Relaxed structures from a DFT study of a free-standing 1.21 nm thick (110) film of NiAl (Pm-3m); 6 atomic layers, with 8.6 O atoms/nm² adsorbed in an ordered layer on the top face

They can include metastable forms, forms that only their symmetry keeps from distorting, and reference structures, such as a clean host or a free molecule. Many lattices were held, and may come from another functional.

A film (6 Al, 6 Ni and 1 O atoms), relaxed in PBEsol:
13
Lattice="2.8616 0 0 0 4.0469 0 0 0 25.1" pbc="T T F"
Al 1.436 0.013 7.39
Ni 0.004 2.038 7.585
Ni 0 0.016 9.512
Al 1.432 2.037 9.498
Ni 2.859 2.012 11.513
Al 1.428 4.038 11.529
Ni 2.858 4.021 13.547
Al 1.427 2.005 13.556
Al 1.425 4.033 15.54
Ni 2.855 2.016 15.621
Ni 2.852 3.879 17.531
Al 1.422 2.009 17.664
O 1.421 0.555 18.648

A film (6 Al, 6 Ni and 1 O atoms), relaxed in PBEsol:
13
Lattice="2.8616 0 0 0 4.0469 0 0 0 25.1" pbc="T T F"
Al 1.425 4.019 7.387
Ni 2.856 1.996 7.585
Al 1.426 1.979 9.501
Ni 2.857 4.006 9.508
Ni 2.858 1.944 11.511
Al 1.427 3.964 11.528
Ni 2.858 3.903 13.548
Al 1.428 1.898 13.557
Al 1.428 3.954 15.528
Ni 2.859 1.925 15.625
Ni 2.86 0.072 17.391
Al 1.43 2.027 17.919
O 2.861 2.716 18.725

A film (6 Al, 6 Ni and 1 O atoms), relaxed in PBEsol:
13
Lattice="2.8616 0 0 0 4.0469 0 0 0 25.1" pbc="T T F"
Al 1.485 4.046 7.406
Ni 0.054 2.021 7.605
Al 1.485 2.014 9.52
Ni 0.054 4.035 9.526
Ni 0.054 2.01 11.532
Al 1.485 4.038 11.546
Ni 0.054 0.017 13.567
Al 1.485 2.023 13.575
Al 1.485 4 15.547
Ni 0.054 1.981 15.643
Ni 0.054 3.823 17.41
Al 1.485 1.866 17.935
O 0.054 1.18 18.743

A film (6 Al, 6 Ni and 1 O atoms), relaxed in r2SCAN:
13
Lattice="2.8616 0 0 0 4.0469 0 0 0 25.1" pbc="T T F"
Al 1.485 4.044 7.417
Ni 0.054 2.02 7.597
Al 1.485 2.012 9.512
Ni 0.054 4.033 9.529
Ni 0.054 2.011 11.529
Al 1.485 4.037 11.542
Ni 0.054 0.016 13.571
Al 1.485 2.023 13.574
Al 1.485 4.003 15.548
Ni 0.054 1.984 15.639
Ni 0.054 3.817 17.413
Al 1.485 1.861 17.946
O 0.054 1.193 18.739
